Relaxed crystal structures

CaLaNiO4 (P4/mmm), relaxed in r2SCAN:
{"group": "P4/mmm", "cell": {"a": 3.769, "c": 12.064}, "sites": [["Ni", "1a", 0, 0, 0], ["Ni", "1d", 0.5, 0.5, 0.5], ["La", "2h", 0.5, 0.5, 0.1509], ["Ca", "2g", 0, 0, 0.3715], ["O", "2f", 0, 0.5, 0], ["O", "2e", 0, 0.5, 0.5], ["O", "2g", 0, 0, 0.1762], ["O", "2h", 0.5, 0.5, 0.3392]]}

CaNi3O6 (C2/m), relaxed in r2SCAN:
{"group": "C2/m", "cell": {"a": 4.937, "b": 8.448, "c": 5.753, "beta": 108.65}, "sites": [["Ca", "2c", 0, 0, 0.5], ["Ni", "2b", 0, 0.5, 0], ["Ni", "4g", 0, 0.168, 0], ["O", "4i", 0.2114, 0, 0.1835], ["O", "8j", 0.2475, 0.3252, 0.1834]]}

Ca2Ni3O6 (C2/m), relaxed in r2SCAN:
{"group": "C2/m", "cell": {"a": 5.302, "b": 8.878, "c": 5.463, "beta": 109.71}, "sites": [["Ca", "4h", 0, 0.3257, 0.5], ["Ni", "2b", 0, 0.5, 0], ["Ni", "4g", 0, 0.1627, 0], ["O", "4i", 0.2657, 0, 0.1992], ["O", "8j", 0.2212, 0.3417, 0.2011]]}

CaNi2RhO6 (C2), relaxed in r2SCAN:
{"group": "C2", "cell": {"a": 5.11, "b": 8.629, "c": 5.734, "beta": 108.47}, "sites": [["Ca", "2b", 0, 0, 0.5], ["Ni", "2a", 0, 0.5012, 0], ["Ni", "2a", 0, 0.1697, 0], ["Rh", "2a", 0, 0.8361, 0], ["O", "4c", 0.2153, 0.0129, 0.1918], ["O", "4c", 0.2202, 0.3376, 0.1789], ["O", "4c", 0.2428, 0.6596, 0.1791]]}

CaNi2PtO6 (C2), relaxed in r2SCAN:
{"group": "C2", "cell": {"a": 5.117, "b": 8.866, "c": 5.759, "beta": 108.45}, "sites": [["Ca", "2b", 0, 0, 0.5], ["Ni", "2a", 0, 0.4971, 0], ["Ni", "2a", 0, 0.1627, 0], ["Pt", "2a", 0, 0.831, 0], ["O", "4c", 0.2201, -0.0031, 0.1966], ["O", "4c", 0.2246, 0.3411, 0.1829], ["O", "4c", 0.2423, 0.6551, 0.1729]]}

CaNi3O6 (C2/m), relaxed in r2SCAN+U:
{"group": "C2/m", "cell": {"a": 4.944, "b": 8.446, "c": 5.766, "beta": 108.75}, "sites": [["Ca", "2c", 0, 0, 0.5], ["Ni", "2b", 0, 0.5, 0], ["Ni", "4g", 0, 0.168, 0], ["O", "4i", 0.2095, 0, 0.1841], ["O", "8j", 0.2501, 0.3237, 0.1846]]}

Ca3Ni5O12 (R3), relaxed in r2SCAN:
{"group": "R3", "cell": {"a": 5.045, "c": 28.729}, "sites": [["Ca", "3a", 0, 0, 0.3258], ["Ca", "3a", 0, 0, 0.8168], ["Ca", "3a", 0, 0, 0.1907], ["Ni", "3a", 0, 0, 0.6865], ["Ni", "3a", 0, 0, 0.0854], ["Ni", "3a", 0, 0, 0.4228], ["Ni", "3a", 0, 0, 0.9279], ["Ni", "3a", 0, 0, 0.59], ["O", "9b", 0.6758, 0.9236, 0.1242], ["O", "9b", 0.6546, 0.6672, 0.0528], ["O", "9b", 0.32, 0.0519, 0.8891], ["O", "9b", 0.3529, 0.2796, 0.9628]]}

CaNi2CoO6 (C2/m), relaxed in r2SCAN:
{"group": "C2/m", "cell": {"a": 4.887, "b": 8.417, "c": 11.397, "beta": 107.44}, "sites": [["Ca", "4i", -0.0109, 0, 0.2516], ["Ni", "2b", 0, 0.5, 0], ["Ni", "4g", 0, 0.1679, 0], ["Ni", "2d", 0, 0.5, 0.5], ["Co", "4h", 0, 0.1676, 0.5], ["O", "4i", 0.2079, 0, 0.0925], ["O", "8j", 0.2434, 0.3249, 0.0928], ["O", "4i", 0.2294, 0, 0.589], ["O", "8j", 0.2297, 0.3358, 0.5899]]}

Ca3Ni3Pt2O12 (C2/m), relaxed in r2SCAN:
{"group": "C2/m", "cell": {"a": 5.295, "b": 8.85, "c": 11.533, "beta": 108.5}, "sites": [["Ca", "4i", -0.0102, 0, 0.2496], ["Ca", "2d", 0, 0.5, 0.5], ["Ni", "2b", 0, 0.5, 0], ["Pt", "4g", 0, 0.1684, 0], ["Ni", "4h", 0, 0.1694, 0.5], ["O", "4i", 0.224, 0, 0.0979], ["O", "8j", 0.2404, 0.3337, 0.0961], ["O", "4i", 0.1808, 0, 0.5918], ["O", "8j", 0.2691, 0.3116, 0.5964]]}

CaNi2MnO6 (C2), relaxed in r2SCAN:
{"group": "C2", "cell": {"a": 4.97, "b": 8.489, "c": 5.787, "beta": 108.78}, "sites": [["Ca", "2b", 0, 0, 0.5], ["Ni", "2a", 0, 0.4982, 0], ["Ni", "2a", 0, 0.1653, 0], ["Mn", "2a", 0, 0.828, 0], ["O", "4c", 0.2108, -0.0015, 0.1854], ["O", "4c", 0.2466, 0.323, 0.1841], ["O", "4c", 0.2524, 0.6713, 0.1857]]}
